Crystal record: Mn7Ni (Im-3m)

This crystal was modelled from V7Ni (Im-3m; itself a constructed crystal) by replacing V by Ta, then replacing Ta by Mn.

Structure relaxed by PBEsol in our DFT code. Relaxed separately: the machine-learned potential PET-OMat-S and r2SCAN (GPAW).

Computing times, on virtual CPUs of a shared AMD EPYC server
Method | k-points | One run
PBEsol (our DFT code) | 8×8×8 | 39 s on 1 CPU
r2SCAN (GPAW) | 8×8×8 | not given
TASK (VASP) | 8×8×8 | not given
RPA@PBEsol (VASP) | n/a | not given
PET-OMat-S | n/a | under 1 s on 1 CPU
One run is the wall time to compute the 8-atom cell from scratch, at fixed geometry with those k-points, plus any analysis of its bands, orbitals and charges, which differs between methods. The RPA's time for a cell covers about twenty starts of its program, on the primitive cell and several k-meshes, which count as one run.

A machine-learned potential finds that this structure, once disturbed, distorts and gains at least 93 meV per atom. The formation energy's elemental references include antiferromagnetic fcc Mn. The density of states is a broadened average over interpolated bands, and can be 20% or more from the value at the Fermi level itself. Bulk Mn7Ni was computed with parallel spins. At its relaxed geometry under PBEsol, one antiparallel start ends within 15 meV per magnetic atom, so the true order is left open.

data_Mn7Ni
_symmetry_space_group_name_H-M 'Im-3m'
_symmetry_Int_Tables_number 229
_cell_length_a 5.51
_cell_length_b 5.51
_cell_length_c 5.51
_cell_angle_alpha 90
_cell_angle_beta 90
_cell_angle_gamma 90
loop_
_atom_site_label
_atom_site_fract_x
_atom_site_fract_y
_atom_site_fract_z
Mn1 0 0 0.5
Mn2 0.25 0.25 0.25
Ni1 0 0 0

Method | Formation energy (eV/atom) | Spin moment per atom (μB) | Volume per atom (Å³) | Density of states at E_F (states/eV per atom)
PBEsol | 0.131 | 0.39 | 10.46 | 1.86
PET-OMat-S | 0.069 | n/a | 11.70 | n/a
r2SCAN | n/a | 3.45 | n/a | 0.65

It has no band gap in PBEsol, and the states at the Fermi level are mainly Mn d. The hybrid HSE06 in our DFT code has no result, as its electronic state failed the program's own checks.

At 0 K, PET-OMat-S finds it unstable, with imaginary vibration at the zone centre (down to 61i cm⁻¹). In PBEsol it is unstable against its elements. The RPA's numerical error is about 5 meV per atom in a crystal with a clear gap and 15 in one without (40 in a magnetic metal), or at times three times that, so it doesn't resolve smaller differences. Its formation energies count from magnetic elements whose own energies can be 0.1 to 0.2 eV per atom off. In RPA@PBEsol (VASP), at the PBEsol geometry and so with some strain energy, this crystal's formation energy from the elements is 0.165 eV/atom.